Relaxed crystal structures

BiTeS (C2/m), relaxed in r2SCAN+rVV10:
{"group": "C2/m", "cell": {"a": 15.265, "b": 4.265, "c": 5.859, "beta": 107.04}, "sites": [["Bi", "4i", 0.1609, 0, 0.2548], ["Te", "4i", 0.4887, 0, 0.7268], ["S", "4i", 0.214, 0, 0.7155]]}

Bi2S3 (Fddd), relaxed in r2SCAN+rVV10:
{"group": "Fddd", "origin": 1, "cell": {"a": 11.301, "b": 8.238, "c": 24.158}, "sites": [["Bi", "16g", 0, 0, 0.0827], ["Bi", "16g", 0, 0, 0.2476], ["S", "16f", 0, 0.2376, 0], ["S", "32h", 0.0003, 0.2344, 0.1699]]}

BiScS3 (Fddd), relaxed in r2SCAN+rVV10:
{"group": "Fddd", "origin": 1, "cell": {"a": 10.982, "b": 8.065, "c": 22.694}, "sites": [["Sc", "16g", 0, 0, 0.0835], ["Bi", "16g", 0, 0, 0.247], ["S", "16f", 0, 0.2189, 0], ["S", "32h", 0.0113, 0.2313, 0.1633]]}

NaBiS2 (I41/amd), relaxed in r2SCAN+rVV10:
{"group": "I4_1/amd", "origin": 1, "cell": {"a": 5.636, "c": 11.581}, "sites": [["Bi", "4a", 0, 0, 0], ["Na", "4b", 0, 0, 0.5], ["S", "8e", 0, 0, 0.2427]]}

NaBiS2 (C2/c), relaxed in r2SCAN+rVV10:
{"group": "C2/c", "cell": {"a": 8.026, "b": 8.051, "c": 7.101, "beta": 125.32}, "sites": [["Bi", "4e", 0, 0.1405, 0.25], ["Na", "4e", 0, 0.624, 0.25], ["S", "8f", 0.2499, 0.1346, 0.7373]]}

NaBiS2 (C2/c), relaxed in r2SCAN+rVV10:
{"group": "C2/c", "cell": {"a": 8.114, "b": 16.001, "c": 6.987, "beta": 124.69}, "sites": [["Bi", "4e", 0, 0.9362, 0.25], ["Bi", "4e", 0, 0.1889, 0.25], ["Na", "4e", 0, 0.437, 0.25], ["Na", "4e", 0, 0.6879, 0.25], ["S", "8f", 0.2361, 0.9377, 0.7421], ["S", "8f", 0.2451, 0.1871, 0.7406]]}

NaBiS2 (C2/m), relaxed in r2SCAN+rVV10:
{"group": "C2/m", "cell": {"a": 7.087, "b": 11.986, "c": 8.071, "beta": 125.65}, "sites": [["Bi", "4g", 0, 0.3315, 0], ["Bi", "2c", 0, 0, 0.5], ["Na", "2a", 0, 0, 0], ["Na", "4h", 0, 0.3335, 0.5], ["S", "4i", 0.5106, 0, 0.2447], ["S", "8j", 0.4896, 0.3344, 0.2477]]}

KBiS2 (C2/m), relaxed in r2SCAN:
{"group": "C2/m", "cell": {"a": 7.653, "b": 12.31, "c": 8.629, "beta": 127.87}, "sites": [["Bi", "4g", 0, 0.3311, 0], ["Bi", "2c", 0, 0, 0.5], ["K", "2a", 0, 0, 0], ["K", "4h", 0, 0.3445, 0.5], ["S", "4i", 0.5295, 0, 0.2271], ["S", "8j", 0.467, 0.3352, 0.2439]]}

NaBiS2 (P2/c), relaxed in r2SCAN+rVV10:
{"group": "P2/c", "cell": {"a": 8.068, "b": 11.983, "c": 6.995, "beta": 124.58}, "sites": [["Bi", "2e", 0, 0.4136, 0.25], ["Bi", "2e", 0, 0.7524, 0.25], ["Bi", "2f", 0.5, 0.0819, 0.25], ["Na", "2e", 0, 0.0831, 0.25], ["Na", "2f", 0.5, 0.4165, 0.25], ["Na", "2f", 0.5, 0.7504, 0.25], ["S", "4g", 0.2355, 0.4165, 0.7413], ["S", "4g", 0.2467, 0.7495, 0.7394], ["S", "4g", 0.7407, 0.0823, 0.7378]]}

NaBiS2 (Fd-3m), relaxed in r2SCAN:
{"group": "Fd-3m", "origin": 2, "cell": {"a": 11.51}, "sites": [["Bi", "16c", 0, 0, 0], ["Na", "16d", 0.5, 0.5, 0.5], ["S", "32e", 0.2466, 0.2466, 0.2466]]}

NaBiS2 (Ccc2), relaxed in r2SCAN:
{"group": "Ccc2", "cell": {"a": 8.15, "b": 11.581, "c": 8.115}, "sites": [["Bi", "4a", 0, 0, 0.25], ["Bi", "4c", 0.25, 0.25, 0.0209], ["Na", "4b", 0, 0.5, 0.2524], ["Na", "4c", 0.25, 0.25, 0.5019], ["S", "8d", 0.2431, 0.0067, 0.0017], ["S", "8d", 0.01, 0.2457, 0.2406]]}

NaBiS2 (C2/m), relaxed in r2SCAN+rVV10:
{"group": "C2/m", "cell": {"a": 7.051, "b": 28.022, "c": 8.057, "beta": 125.26}, "sites": [["Bi", "2a", 0, 0, 0], ["Na", "4g", 0, 0.1427, 0], ["Bi", "4g", 0, 0.2857, 0], ["Bi", "4g", 0, 0.429, 0], ["Na", "2c", 0, 0, 0.5], ["Bi", "4h", 0, 0.1436, 0.5], ["Na", "4h", 0, 0.2852, 0.5], ["Na", "4h", 0, 0.4281, 0.5], ["S", "4i", 0.488, 0, 0.2408], ["S", "8j", 0.5112, 0.144, 0.2481], ["S", "8j", 0.4892, 0.2868, 0.2481], ["S", "8j", 0.4927, 0.4288, 0.2457]]}
